Relaxed surfaces of KLaO (P4/nmm)

Miller indices refer to the conventional cell with roughly a = 4.2 Å, c = 14.3 Å. A slab's termination, or an adsorbate's site, needn't be the most stable one. Unless it was free, the lattice is the bulk crystal's, which may come from another functional.

A (001) slab (2 K, 2 La and 2 O atoms, net moment 0.7 μB), relaxed in r2SCAN:
6
Lattice="4.2055 0 0 0 4.2055 0 0 0 25.4212" pbc="T T F"
K 1.051 1.051 7.919
La 3.154 3.154 11.582
O 3.154 1.051 12.711
O 1.051 3.154 12.711
La 1.051 1.051 13.839
K 3.154 3.154 17.502

A (102) slab (6 K, 6 La and 6 O atoms, net moment 0.3 μB), relaxed in r2SCAN:
18
Lattice="4.2055 0 0 0 16.2507 0 0 0 24.6359" pbc="T T F"
O 1.051 14.876 8.179
K 1.051 3.811 8.49
K 3.154 8.579 8.619
La 3.154 15.704 8.654
La 1.051 12.742 9.114
O 3.154 13.643 9.717
O 1.051 12.5 11.46
La 3.154 13.437 12.116
K 1.051 1.468 12.286
K 3.154 6.076 12.349
La 1.051 10.358 12.519
O 3.154 11.294 13.176
O 1.051 10.152 14.919
La 3.154 11.053 15.522
La 1.051 8.09 15.982
K 1.051 15.216 16.017
K 3.154 3.733 16.146
O 3.154 8.919 16.457

A (103) slab (8 K, 8 La and 8 O atoms, net moment 0.6 μB), relaxed in r2SCAN:
24
Lattice="4.2055 0 0 0 18.7753 0 0 0 26.8843" pbc="T T F"
K 3.154 5.105 7.702
O 1.051 11.234 8.444
La 1.051 8.965 8.965
La 3.154 11.958 9.046
O 3.154 9.74 9.722
K 1.051 16.237 9.698
K 3.154 1.872 10.752
O 1.051 8.275 11.219
La 1.051 5.974 11.899
La 3.154 9.065 12.047
O 3.154 6.784 12.688
K 1.051 13.26 12.974
K 3.154 17.633 13.91
O 1.051 5.333 14.196
La 1.051 3.053 14.837
La 3.154 6.143 14.986
O 3.154 3.842 15.665
K 1.051 10.246 16.132
O 1.051 2.377 17.162
K 3.154 14.656 17.186
La 1.051 0.16 17.838
La 3.154 3.152 17.92
O 3.154 0.883 18.44
K 1.051 7.013 19.182

A (203) slab (12 K, 12 La and 12 O atoms, net moment 1.9 μB), relaxed in r2SCAN:
36
Lattice="4.2055 0 0 0 30.5374 0 0 0 26.148" pbc="T T F"
K 3.154 7.259 8.009
La 1.051 11.358 8.007
K 1.051 2.51 8.463
O 3.154 12.104 8.465
O 1.051 27.87 8.676
La 3.154 28.745 9.051
K 3.154 21.609 9.689
La 1.051 25.839 9.809
K 1.051 16.777 10.111
O 1.051 11.454 10.288
O 3.154 26.803 10.327
La 3.154 12.477 10.769
La 1.051 9.478 11.648
K 3.154 5.172 11.946
O 3.154 10.497 12.115
O 1.051 25.837 12.166
K 1.051 0.6 12.492
La 3.154 26.841 12.728
La 1.051 23.809 13.42
K 3.154 19.513 13.656
O 1.051 9.616 14.033
O 3.154 24.813 13.982
K 1.051 14.941 14.202
La 3.154 10.635 14.5
La 1.051 7.636 15.379
O 1.051 23.847 15.821
O 3.154 8.658 15.86
K 3.154 3.335 16.037
La 3.154 24.811 16.339
K 1.051 29.041 16.459
La 1.051 21.905 17.097
O 3.154 22.78 17.472
O 1.051 8.009 17.683
K 3.154 17.603 17.685
La 3.154 8.755 18.141
K 1.051 12.853 18.139

A (104) slab (8 K, 8 La and 8 O atoms, net moment 1 μB), relaxed in r2SCAN:
24
Lattice="4.2055 0 0 0 21.8246 0 0 0 27.1981" pbc="T T F"
K 3.154 3.765 7.816
O 1.051 9.755 9.247
La 1.051 7.444 9.506
La 3.154 10.404 9.94
O 3.154 8.119 10.354
K 3.154 0.169 10.498
K 1.051 14.616 11.241
O 1.051 6.478 11.658
La 1.051 4.113 12.059
La 3.154 7.167 12.573
O 3.154 4.816 12.944
K 3.154 18.586 13.245
K 1.051 11.232 13.953
O 1.051 3.177 14.254
La 1.051 0.827 14.625
La 3.154 3.88 15.139
O 3.154 1.515 15.54
K 3.154 15.202 15.957
K 1.051 7.824 16.7
O 1.051 21.699 16.844
La 1.051 19.414 17.258
La 3.154 0.549 17.692
O 3.154 20.063 17.951
K 1.051 4.228 19.382

A (105) slab (10 K, 10 La and 10 O atoms, net moment 2.9 μB), relaxed in r2SCAN:
30
Lattice="4.2055 0 0 0 25.2089 0 0 0 29.5978" pbc="T T F"
K 3.154 2.835 7.829
La 1.051 6.284 9.969
O 1.051 8.608 9.958
K 3.154 24.3 10.144
La 3.154 9.182 10.716
O 3.154 6.865 10.879
O 1.051 5.1 12.004
La 1.051 2.711 12.18
K 1.051 13.262 12.418
K 3.154 20.562 12.486
La 3.154 5.699 12.994
O 3.154 3.323 13.124
O 1.051 1.546 14.249
La 1.051 24.373 14.385
K 1.051 9.595 14.747
K 3.154 16.921 14.851
La 3.154 2.144 15.213
O 3.154 24.97 15.349
O 1.051 23.194 16.473
La 1.051 20.818 16.603
K 1.051 5.955 17.112
K 3.154 13.255 17.18
La 3.154 23.805 17.418
O 3.154 21.417 17.594
O 1.051 19.652 18.718
La 1.051 17.335 18.881
K 1.051 2.216 19.454
O 3.154 17.908 19.639
La 3.154 20.233 19.629
K 1.051 23.681 21.769

A (203) slab (12 K, 12 La and 12 O atoms, net moment 0.4 μB), relaxed in r2SCAN:
36
Lattice="4.2055 0 0 0 30.5374 0 0 0 27.1293" pbc="T T F"
K 1.051 4.08 7.87
O 1.051 29.461 8.1
La 3.154 30.344 8.43
K 3.154 23.298 9.317
La 1.051 27.475 9.306
K 1.051 18.549 9.771
O 3.154 28.464 9.793
O 1.051 13.35 10.073
La 3.154 14.232 10.435
K 3.154 7.114 11.212
La 1.051 11.351 11.269
O 1.051 27.549 11.659
K 1.051 2.306 11.811
O 3.154 12.327 11.753
La 3.154 28.561 12.198
La 1.051 25.551 12.971
K 3.154 21.29 13.333
O 3.154 26.558 13.503
O 1.051 11.429 13.626
K 1.051 16.697 13.796
La 3.154 12.437 14.158
La 1.051 9.426 14.932
K 3.154 5.144 15.319
O 1.051 25.661 15.376
O 3.154 10.439 15.471
K 1.051 0.336 15.917
La 3.154 26.636 15.86
La 1.051 23.755 16.694
O 3.154 24.637 17.057
O 1.051 9.524 17.336
K 3.154 19.439 17.358
La 3.154 10.512 17.823
K 1.051 14.69 17.812
La 1.051 7.643 18.699
O 3.154 8.526 19.029
K 3.154 3.371 19.259

A (104) slab (8 K, 8 La and 8 O atoms, net moment 2.8 μB), relaxed in r2SCAN:
24
Lattice="4.2055 0 0 0 21.8246 0 0 0 25.5167" pbc="T T F"
K 1.051 2.774 7.923
O 1.051 16.194 8.517
La 1.051 13.896 8.776
La 3.154 16.865 9.165
K 3.154 6.966 9.325
O 3.154 14.591 9.604
K 1.051 20.949 10.497
O 1.051 13.021 10.941
La 1.051 10.64 11.23
La 3.154 13.669 11.859
K 3.154 3.344 12.166
O 3.154 11.318 12.15
O 1.051 9.642 13.367
K 1.051 17.615 13.351
La 1.051 7.29 13.658
La 3.154 10.319 14.287
O 3.154 7.938 14.576
K 3.154 0.01 15.02
O 1.051 6.368 15.913
K 1.051 13.993 16.191
La 1.051 4.094 16.352
La 3.154 7.063 16.74
O 3.154 4.765 17
K 3.154 18.185 17.594

A (106) slab (12 K, 12 La and 12 O atoms, net moment 3.8 μB), relaxed in r2SCAN:
36
Lattice="4.2055 0 0 0 28.8103 0 0 0 31.3105" pbc="T T F"
K 3.154 2.076 7.894
K 3.154 26.996 9.909
La 1.051 5.348 10.297
O 1.051 7.664 10.442
La 3.154 8.187 11.235
O 3.154 5.861 11.251
K 3.154 23.146 11.92
La 1.051 1.621 12.227
O 1.051 4.016 12.238
O 3.154 2.158 13.21
La 3.154 4.539 13.272
K 1.051 12.092 13.264
K 3.154 19.308 13.87
O 1.051 0.304 14.203
La 1.051 26.722 14.167
La 3.154 0.821 15.203
O 3.154 27.249 15.172
K 1.051 8.297 15.295
K 3.154 15.519 16.015
La 1.051 22.994 16.108
O 1.051 25.377 16.138
O 3.154 23.512 17.107
La 3.154 25.904 17.144
K 1.051 4.507 17.44
K 3.154 11.724 18.046
La 1.051 19.277 18.038
O 1.051 21.658 18.1
O 3.154 19.8 19.072
La 3.154 22.195 19.083
K 1.051 0.669 19.39
La 1.051 15.629 20.075
O 1.051 17.955 20.06
O 3.154 16.152 20.868
La 3.154 18.468 21.013
K 1.051 25.63 21.401
K 1.051 21.739 23.416

A (213) slab (12 K, 12 La and 12 O atoms, net moment 1.2 μB), relaxed in r2SCAN:
36
Lattice="9.4037 0 0 -1.8807 15.0058 0 0 0 26.1181" pbc="T T F"
La 7.836 0.443 8.155
K 3.618 11.483 8.279
O 6.089 1.709 8.507
K 0.966 7.233 8.728
O 8.758 2.063 9.247
La 7.051 3.573 9.63
La 4.267 1.123 9.804
K -0.552 12.112 9.823
O 2.535 2.449 10.267
K 6.086 7.99 10.269
O 5.218 2.952 10.936
La 0.527 1.937 11.258
La 3.312 4.338 11.342
O 7.992 3.34 11.755
K 5.254 13.178 12.036
K 2.476 9.022 12.49
O 1.402 3.756 12.616
La -0.497 5.136 12.992
La 6.139 2.642 13.126
O 4.241 4.023 13.502
K 1.285 13.762 13.628
K 7.911 9.606 14.082
O 7.054 4.438 14.363
La 2.331 3.441 14.776
La 5.115 5.842 14.86
O 0.424 4.827 15.182
K 7.079 14.795 15.849
O 3.107 5.329 15.852
La 1.375 6.656 16.314
K 4.313 10.672 16.295
La 7.995 4.205 16.488
O 6.288 5.716 16.871
K 4.677 0.546 17.39
O -0.446 6.069 17.611
K 0.144 11.302 17.839
La 7.21 7.335 17.963

A (105) slab (10 K, 10 La and 10 O atoms, net moment 2.7 μB), relaxed in r2SCAN:
30
Lattice="4.2055 0 0 0 25.2089 0 0 0 26.0784" pbc="T T F"
K 3.154 13.668 8.222
K 1.051 5.693 8.392
La 1.051 20.282 8.398
O 1.051 22.594 8.35
La 3.154 23.209 9.049
O 3.154 20.902 9.278
K 3.154 9.548 10.339
O 1.051 19.253 10.505
La 1.051 16.852 10.585
K 1.051 1.91 10.731
La 3.154 19.798 11.455
O 3.154 17.437 11.571
La 1.051 13.224 12.499
O 1.051 15.608 12.578
K 3.154 5.798 12.783
K 1.051 23.573 13.295
O 3.154 13.762 13.5
La 3.154 16.146 13.58
O 1.051 11.934 14.507
La 1.051 9.572 14.624
K 3.154 2.252 15.348
La 3.154 12.518 15.493
O 3.154 10.117 15.574
K 1.051 19.823 15.74
O 1.051 8.469 16.801
La 1.051 6.162 17.03
O 3.154 6.777 17.728
La 3.154 9.088 17.681
K 3.154 23.677 17.686
K 1.051 15.703 17.856

A (106) slab (12 K, 12 La and 12 O atoms, net moment 3.8 μB), relaxed in r2SCAN:
36
Lattice="4.2055 0 0 0 28.8103 0 0 0 27.2511" pbc="T T F"
K 3.154 2.605 7.802
La 1.051 8.952 8.533
O 1.051 11.263 8.603
K 1.051 19.417 9.177
La 3.154 11.84 9.334
O 3.154 9.526 9.444
K 3.154 27.238 9.558
La 1.051 5.424 10.529
O 1.051 7.822 10.586
K 1.051 15.576 11.304
K 3.154 23.097 11.428
O 3.154 5.951 11.554
La 3.154 8.312 11.564
La 1.051 1.694 12.168
O 1.051 4.062 12.443
O 3.154 2.145 13.222
La 3.154 4.516 13.467
K 1.051 11.935 13.627
K 3.154 19.247 13.624
La 1.051 26.667 13.784
O 1.051 0.226 14.029
O 3.154 27.12 14.808
La 3.154 0.677 15.083
La 1.051 22.87 15.687
O 1.051 25.232 15.697
K 1.051 8.085 15.823
K 3.154 15.606 15.948
O 3.154 23.361 16.665
La 3.154 25.758 16.722
K 1.051 3.944 17.693
O 1.051 21.656 17.807
La 1.051 19.342 17.917
K 3.154 11.766 18.074
O 3.154 19.92 18.648
La 3.154 22.23 18.718
K 1.051 28.577 19.449

A (109) slab (16 K, 16 La and 16 O atoms, net moment 5.8 μB), relaxed in r2SCAN:
48
Lattice="4.2055 0 0 0 40.3224 0 0 0 27.1873" pbc="T T F"
K 3.154 34.001 8.254
K 1.051 17.303 8.622
La 1.051 3.455 8.829
K 3.154 29.443 9.032
O 1.051 5.736 9.206
O 3.154 3.898 9.824
La 3.154 6.203 10.009
K 3.154 25.073 9.997
K 1.051 13.01 10.131
La 1.051 39.975 10.249
O 1.051 1.999 10.671
K 3.154 20.731 11.242
O 3.154 0.039 11.345
La 1.051 36.13 11.505
La 3.154 2.37 11.716
O 1.051 38.436 12.04
La 1.051 32.112 12.28
K 1.051 9.401 12.61
O 3.154 36.408 12.619
K 3.154 16.629 12.864
La 1.051 28.014 13.031
O 1.051 34.363 13.069
La 3.154 38.746 13.104
O 3.154 32.323 13.404
O 1.051 30.279 13.784
La 1.051 23.856 14.084
O 3.154 28.239 14.118
La 3.154 34.588 14.156
K 1.051 5.65 14.323
K 3.154 12.878 14.578
O 1.051 26.194 14.568
La 3.154 30.49 14.908
O 3.154 24.166 15.147
La 1.051 19.91 15.472
La 3.154 26.472 15.682
O 1.051 22.241 15.842
K 1.051 1.548 15.945
O 3.154 20.281 16.517
La 3.154 22.627 16.938
K 3.154 9.27 17.056
La 1.051 16.076 17.179
K 1.051 37.529 17.19
O 1.051 18.382 17.364
O 3.154 16.544 17.981
K 1.051 33.159 18.155
La 3.154 18.824 18.359
K 3.154 4.977 18.565
K 1.051 28.601 18.933

A (109) slab (24 K, 24 La and 24 O atoms, net moment 10 μB), relaxed in r2SCAN:
72
Lattice="4.2055 0 0 0 40.3224 0 0 0 32.9881" pbc="T T F"
La 1.051 3.101 7.945
K 3.154 33.401 8.196
O 1.051 5.4 8.255
O 3.154 3.577 8.905
La 3.154 5.886 9.057
K 1.051 18.179 9.169
K 3.154 29.077 9.567
La 1.051 39.661 9.558
O 1.051 1.715 9.835
K 1.051 13.833 10.367
O 3.154 40.114 10.608
La 3.154 2.138 10.869
K 3.154 24.974 10.888
La 1.051 35.895 11.173
O 1.051 38.247 11.448
K 1.051 9.525 11.506
O 3.154 36.289 12.233
K 3.154 20.967 12.268
La 1.051 31.991 12.483
La 3.154 38.656 12.498
O 1.051 34.324 12.938
K 1.051 5.589 13.262
K 3.154 16.928 13.46
O 3.154 32.35 13.567
La 1.051 28.036 13.778
La 3.154 34.694 14.003
O 1.051 30.373 14.229
K 3.154 12.858 14.735
O 3.154 28.382 14.853
K 1.051 1.624 15.116
La 1.051 24.045 15.089
La 3.154 30.725 15.301
O 1.051 26.392 15.503
K 3.154 8.861 16.219
O 3.154 24.401 16.159
La 1.051 20.068 16.406
La 3.154 26.744 16.582
O 1.051 22.411 16.829
K 1.051 37.951 16.769
O 3.154 20.42 17.485
La 1.051 16.087 17.687
K 3.154 4.866 17.873
La 3.154 22.767 17.899
O 1.051 18.43 18.135
K 1.051 33.954 18.253
O 3.154 16.439 18.759
La 1.051 12.117 18.985
La 3.154 18.776 19.21
O 1.051 14.462 19.421
K 1.051 29.884 19.528
K 3.154 0.901 19.727
O 3.154 12.488 20.05
La 1.051 8.156 20.49
La 3.154 14.821 20.505
K 1.051 25.845 20.72
O 1.051 10.523 20.755
O 3.154 8.565 21.54
K 3.154 37.287 21.482
La 3.154 10.917 21.816
La 1.051 4.351 22.119
K 1.051 21.838 22.1
O 1.051 6.698 22.38
K 3.154 32.979 22.621
O 3.154 4.774 23.153
La 3.154 7.151 23.43
K 1.051 17.735 23.421
K 3.154 28.633 23.819
La 1.051 0.604 23.931
O 1.051 2.913 24.083
O 3.154 1.09 24.734
K 1.051 13.411 24.792
La 3.154 3.389 25.043

A (108) slab (14 K, 14 La and 14 O atoms, net moment 3.7 μB), relaxed in r2SCAN:
42
Lattice="4.2055 0 0 0 36.4038 0 0 0 26.563" pbc="T T F"
K 1.051 18.147 8.2
K 3.154 30.231 8.36
La 1.051 3.948 8.55
O 1.051 6.236 8.87
O 3.154 4.419 9.538
K 3.154 25.705 9.516
La 3.154 6.732 9.658
K 1.051 13.915 9.897
La 1.051 0.168 10.032
O 1.051 2.534 10.414
K 3.154 21.483 10.895
O 3.154 0.581 11.108
La 1.051 32.745 11.412
La 3.154 2.914 11.454
O 1.051 35.079 11.857
K 1.051 10.113 12.163
La 1.051 28.759 12.413
O 3.154 33.072 12.507
K 3.154 17.39 12.584
La 3.154 35.422 12.914
O 1.051 31.06 13.058
O 3.154 29.05 13.505
La 1.051 24.688 13.649
K 1.051 6.317 13.979
O 1.051 27.038 14.056
La 3.154 31.351 14.15
K 3.154 13.593 14.4
O 3.154 25.031 14.706
La 1.051 20.793 15.109
La 3.154 27.365 15.151
O 1.051 23.125 15.455
K 1.051 2.223 15.668
O 3.154 21.173 16.149
La 3.154 23.538 16.531
K 3.154 9.791 16.666
La 1.051 16.974 16.905
O 1.051 19.287 17.025
K 1.051 34.405 17.047
O 3.154 17.47 17.693
La 3.154 19.758 18.013
K 1.051 29.879 18.203
K 3.154 5.559 18.363

A (107) slab (12 K, 12 La and 12 O atoms, net moment 4.4 μB), relaxed in r2SCAN:
36
Lattice="4.2055 0 0 0 32.5569 0 0 0 25.7656" pbc="T T F"
K 1.051 18.839 7.699
La 1.051 4.617 8.465
K 3.154 26.784 8.644
O 1.051 6.913 8.756
O 3.154 5.099 9.439
La 3.154 7.41 9.542
K 1.051 14.62 9.452
La 1.051 0.867 10.041
K 3.154 22.405 10.118
O 1.051 3.235 10.362
O 3.154 1.304 11.114
La 3.154 3.647 11.391
La 1.051 29.613 11.483
K 1.051 10.894 11.882
O 1.051 31.956 11.885
K 3.154 18.314 11.958
O 3.154 29.976 12.559
La 1.051 25.646 12.822
La 3.154 32.332 12.943
O 1.051 28.002 13.207
K 1.051 7.107 13.808
K 3.154 14.527 13.883
O 3.154 26.022 13.881
La 3.154 28.365 14.283
La 1.051 21.774 14.375
O 1.051 24.117 14.651
O 3.154 22.186 15.404
K 1.051 3.016 15.648
La 3.154 24.554 15.725
La 1.051 18.011 16.224
K 3.154 10.801 16.313
O 1.051 20.322 16.327
O 3.154 18.508 17.009
K 1.051 31.194 17.121
La 3.154 20.804 17.301
K 3.154 6.581 18.067

A (112) slab (8 K, 8 La and 8 O atoms, net moment 2.7 μB), relaxed in r2SCAN:
24
Lattice="5.9474 0 0 0 15.1232 0 0 0 25.6878" pbc="T T F"
K 2.974 8.255 7.758
La 0 14.5 8.169
K 2.974 3.008 8.887
O 1.363 13.021 8.924
O 4.584 13.021 8.924
La 0 11.281 9.699
La 2.974 13.312 10.561
K 0 6.669 10.695
O 1.487 11.645 11.499
O 4.46 11.645 11.499
K 0 1.682 12.024
La 2.974 10.006 12.361
La 0 12.054 13.327
K 2.974 5.255 13.664
O 1.487 10.416 14.189
O 4.461 10.416 14.189
K 2.974 0.268 14.993
La 0 8.748 15.127
La 2.974 10.779 15.989
K 0 3.929 16.801
O 1.611 9.039 16.764
O 4.337 9.039 16.764
La 2.974 7.56 17.519
K 0 13.805 17.93
